Relaxed point defects in Sr3CdO4 (Pm-3m)

Each is one defect in a periodic cell, named by the atoms that it adds and removes. Nearby atoms may have rearranged, and its site needn't be the most stable one. Unless it was free, the lattice is the bulk crystal's, which may come from another functional.

Na in place of one Sr atom (Cd8NaO32Sr23, charge -1), relaxed in r2SCAN:
64
Lattice="10.1068 0 0 0 10.1068 0 0 0 10.1068" pbc="T T T"
O 2.13 0.013 0.012
Cd 5.059 0.004 0.002
O 7.997 0.012 0.01
O 5.061 2.315 0.001
Sr 2.514 2.553 0.044
Sr 7.607 2.552 0.043
O 0.008 2.729 0
O 2.599 5.052 0.021
Cd 5.06 5.071 0.02
O 7.525 5.052 0.021
O 0.007 7.18 0
Sr 2.493 7.578 0.014
Sr 7.627 7.58 0.013
O 5.06 7.785 0.002
Cd 0.006 4.976 0.199
Cd 0.01 0.273 0.275
O 5.062 0.001 2.32
O 5.062 5.066 2.317
O 2.575 2.535 2.534
Sr 5.057 2.512 2.514
O 7.539 2.534 2.533
Sr 2.525 5.025 2.533
Sr 7.597 5.026 2.532
Sr 0.008 7.563 2.55
O 2.531 7.59 2.534
Sr 5.062 7.61 2.516
O 7.592 7.59 2.532
Sr 2.513 0.045 2.553
Sr 7.609 0.043 2.552
Na 0.004 2.63 2.626
O 0.008 5.043 2.657
O 0.008 10.104 2.725
Cd 0.008 0.195 4.976
Sr 2.523 2.533 5.024
Sr 7.6 2.531 5.026
O 0.009 2.666 5.044
Cd 0.002 5.007 5.008
Cd 5.061 5.032 5.025
O 0.008 7.295 5.029
O 2.585 0.021 5.05
Cd 5.061 0.019 5.073
O 7.537 0.02 5.05
O 5.062 2.309 5.065
O 2.924 5.066 5.065
O 7.2 5.065 5.065
Sr 2.532 7.609 5.056
Sr 7.589 7.609 5.054
O 5.061 7.843 5.061
O 0.007 0.001 7.181
O 0.007 5.03 7.299
Sr 2.491 0.014 7.577
Sr 7.63 0.013 7.578
O 2.531 2.534 7.589
Sr 5.062 2.516 7.606
O 7.592 2.533 7.59
Sr 0.008 2.551 7.566
Sr 2.534 5.056 7.609
Sr 7.586 5.054 7.609
Sr 0.006 7.555 7.557
O 2.527 7.589 7.589
Sr 5.059 7.602 7.601
O 7.59 7.588 7.588
O 5.061 0.003 7.774
O 5.061 5.061 7.842

Na in place of one Sr atom (Cd8NaO32Sr23, charge +1), loosely relaxed in r2SCAN:
64
Lattice="10.1068 0 0 0 10.1068 0 0 0 10.1068" pbc="T T T"
O 5.062 2.741 0.028
O 2.444 5.021 0.034
O 7.686 5.016 0.034
Cd 5.089 0.118 0.113
Sr 2.498 2.518 0.08
Sr 7.616 2.532 0.078
Cd 5.035 4.994 0.107
Cd 0.002 5.24 0.057
O 0.01 1.696 0.625
O 0.008 0.594 1.744
O 0.002 5.134 2.361
Sr 2.499 0.088 2.513
Sr 7.616 0.088 2.529
Sr 2.493 5.044 2.536
Sr 7.614 5.043 2.537
Sr 0.001 7.558 2.525
Sr 5.052 7.578 2.548
O 2.495 7.655 2.499
O 7.612 7.653 2.497
O 2.575 2.565 2.557
Sr 5.054 2.589 2.586
O 7.534 2.565 2.555
O 5.062 0.032 2.739
Na 0.001 2.688 2.691
O 5.054 5.076 2.692
Cd 0.002 4.908 4.903
O 2.413 0.04 5.015
O 7.714 0.039 5.011
Cd 5.036 0.109 4.985
Sr 2.496 2.542 5.035
Sr 7.612 2.543 5.032
Cd 5.052 5.056 5.042
O 5.053 7.366 5.025
Sr 2.518 7.615 5.028
Sr 7.587 7.612 5.025
O 0.001 7.923 4.979
O 0.001 2.392 5.128
O 5.054 2.679 5.071
O 2.132 5.082 5.077
O 7.977 5.081 5.076
Cd 0.003 0.06 5.232
O 5.048 10.102 7.179
O 5.053 5.029 7.332
Sr 0.001 2.532 7.545
Sr 0.001 7.473 7.466
Sr 5.05 7.534 7.53
Sr 2.595 10.103 7.548
Sr 7.494 10.104 7.515
O 2.494 2.506 7.648
O 7.613 2.506 7.645
Sr 5.052 2.552 7.574
Sr 2.52 5.035 7.611
Sr 7.584 5.034 7.609
O 2.509 7.583 7.576
O 7.595 7.584 7.576
O 10.099 10.097 7.631
O 0.001 4.984 7.937
Cd 9.986 9.771 9.767
O 5.049 7.192 10.098
Sr 7.494 7.52 10.095
Sr 2.595 7.555 10.095
O 10.099 7.639 10.09
O 2.976 10.096 10.089
O 7.22 10.085 10.08

Na in place of one Sr atom (Cd8NaO32Sr23, charge +3), relaxed in r2SCAN:
64
Lattice="10.1068 0 0 0 10.1068 0 0 0 10.1068" pbc="T T T"
O 5.058 2.848 0.022
O 2.328 5.019 0.023
O 7.798 5.018 0.03
Cd 5.084 0.091 0.067
Sr 2.472 2.514 0.093
Sr 7.639 2.527 0.094
Cd 5.036 4.984 0.064
Cd 0.004 5.236 0.063
O 0.006 1.632 0.658
O 0.005 0.543 1.783
O 0 5.138 2.363
Sr 2.481 0.099 2.51
Sr 7.631 0.101 2.523
Sr 2.48 5.05 2.537
Sr 7.623 5.049 2.542
Sr 0.004 7.581 2.509
Sr 5.055 7.58 2.543
O 2.505 7.661 2.497
O 7.605 7.662 2.496
O 2.582 2.569 2.558
Sr 5.058 2.587 2.58
O 7.53 2.569 2.556
Na 0 2.685 2.696
O 5.053 5.085 2.792
O 5.058 0.028 2.856
Cd 0.006 4.936 4.911
O 2.292 0.031 5.014
O 7.832 0.04 5.014
Cd 5.038 0.066 4.984
Sr 2.486 2.548 5.036
Sr 7.619 2.554 5.034
Cd 5.055 5.055 5.043
O 5.049 7.316 5.033
Sr 2.502 7.602 5.025
Sr 7.596 7.605 5.025
O 10.105 7.911 4.982
O 0.001 2.403 5.115
O 5.053 2.776 5.078
O 2.113 5.081 5.074
O 8.005 5.086 5.077
Cd 0.005 0.068 5.213
O 5.044 0 7.09
O 5.048 5.04 7.276
Sr 0.004 2.526 7.536
Sr 0.003 7.487 7.479
Sr 5.054 7.537 7.531
Sr 2.563 10.104 7.537
Sr 7.525 10.104 7.515
Sr 5.055 2.552 7.573
Sr 2.501 5.035 7.597
Sr 7.597 5.035 7.6
O 2.525 7.585 7.577
O 7.585 7.585 7.577
O 10.099 10.103 7.628
O 2.501 2.505 7.656
O 7.61 2.506 7.655
O 10.105 4.989 7.933
Cd 10.026 9.762 9.757
O 5.045 7.101 10.097
Sr 2.569 7.545 10.096
Sr 7.52 7.523 10.095
O 10.1 7.643 10.086
O 3.011 10.094 10.083
O 7.167 10.088 10.078

Na in place of one Sr atom (Cd8NaO32Sr23, atomic moments summing to 0.9 μB), loosely relaxed in r2SCAN:
64
Lattice="10.1068 0 0 0 10.1068 0 0 0 10.1068" pbc="T T T"
O 2.103 0.011 0.008
Cd 5.056 0.004 0.004
O 8.024 0.008 0.007
O 5.062 2.296 0
Sr 7.602 2.552 0.047
O 0.008 2.757 0.002
O 2.567 5.049 0.02
Cd 5.065 5.073 0.021
O 7.541 5.05 0.016
O 0.008 7.135 0.009
Sr 2.501 7.577 0.012
Sr 7.623 7.576 0.015
O 5.062 7.801 0.001
Sr 2.523 2.552 0.05
Cd 0.014 4.963 0.194
Cd 0.009 0.283 0.28
O 5.062 5.067 2.283
O 5.062 10.105 2.29
Sr 2.522 0.046 2.55
Sr 7.601 0.047 2.549
O 2.572 2.537 2.54
Sr 5.06 2.508 2.512
O 7.547 2.538 2.541
Sr 2.545 5.026 2.529
Sr 7.578 5.026 2.524
Sr 0.007 7.571 2.541
O 2.521 7.589 2.534
Sr 5.057 7.61 2.513
O 7.597 7.59 2.538
Na 0.005 2.628 2.623
O 0.007 5.046 2.723
O 0.007 0.002 2.767
O 2.579 0.022 5.048
O 7.53 0.019 5.048
Cd 0.018 0.181 4.966
Sr 2.544 2.53 5.027
Sr 7.58 2.528 5.03
O 0.007 2.726 5.042
Cd 0.006 4.993 4.991
Cd 5.061 5.028 5.027
O 0.008 7.23 5.036
Cd 5.066 0.022 5.073
O 5.062 2.292 5.07
O 2.936 5.066 5.066
O 7.186 5.066 5.063
Sr 2.555 7.613 5.054
Sr 7.565 7.613 5.06
O 5.058 7.867 5.06
O 0.007 0.011 7.131
O 0.01 5.039 7.223
Sr 2.5 0.01 7.574
Sr 7.622 0.01 7.572
Sr 0.002 2.546 7.568
O 2.521 2.534 7.591
Sr 5.06 2.514 7.61
O 7.596 2.532 7.591
Sr 2.556 5.055 7.613
Sr 7.568 5.052 7.61
Sr 0.004 7.567 7.568
O 2.518 7.586 7.586
Sr 5.058 7.606 7.602
O 7.597 7.586 7.59
O 5.06 0.004 7.806
O 5.059 5.062 7.871

Na in place of one Sr atom (Cd8NaO32Sr23, charge +2, atomic moments summing to 0.9 μB), loosely relaxed in r2SCAN:
64
Lattice="10.1068 0 0 0 10.1068 0 0 0 10.1068" pbc="T T T"
O 5.08 2.791 0.023
O 2.485 5.028 0.028
O 7.675 5.016 0.03
Cd 5.151 0.095 0.077
Sr 2.495 2.513 0.078
Sr 7.642 2.554 0.082
Cd 5.01 4.986 0.054
Cd 0.002 5.244 0.06
O 0.029 1.67 0.631
O 0.022 0.568 1.75
O 0.006 5.141 2.341
Sr 2.492 0.09 2.504
Sr 7.64 0.091 2.55
Sr 2.475 5.046 2.528
Sr 7.637 5.043 2.536
Sr 5.041 7.585 2.535
Sr 10.102 7.574 2.51
O 2.499 7.656 2.503
O 7.592 7.652 2.497
O 2.59 2.567 2.557
Sr 5.057 2.583 2.574
O 7.525 2.565 2.556
Na 0.005 2.685 2.689
O 5.075 0.03 2.82
O 5.057 5.086 2.817
Cd 0.01 4.929 4.913
O 2.421 0.032 5.024
O 7.741 0.037 5.013
Cd 5.001 0.067 4.982
Sr 2.478 2.538 5.032
Sr 7.637 2.546 5.03
Cd 5.036 5.055 5.048
O 5.052 7.312 5.037
Sr 2.486 7.61 5.027
Sr 7.618 7.602 5.021
O 0.002 7.925 4.978
O 0.007 2.381 5.126
O 5.058 2.783 5.08
O 2.135 5.079 5.075
O 7.993 5.08 5.073
Cd 0.01 0.062 5.228
O 5.041 -0.001 7.122
O 5.049 5.041 7.27
Sr 7.504 0 7.481
Sr 5.039 7.548 7.546
Sr 10.101 7.484 7.481
O 2.497 2.508 7.644
Sr 5.042 2.543 7.581
O 7.595 2.506 7.641
Sr 10.103 2.521 7.551
Sr 2.484 5.034 7.613
Sr 7.616 5.034 7.601
O 2.514 7.582 7.573
O 7.574 7.585 7.57
Sr 2.562 10.104 7.573
O 10.088 10.093 7.637
O 0 4.979 7.953
Cd 9.792 9.774 9.769
O 5.043 7.148 10.1
Sr 7.498 7.487 10.094
Sr 2.569 7.575 10.097
O 10.088 7.648 10.084
O 3.079 10.104 10.097
O 7.266 10.082 10.074
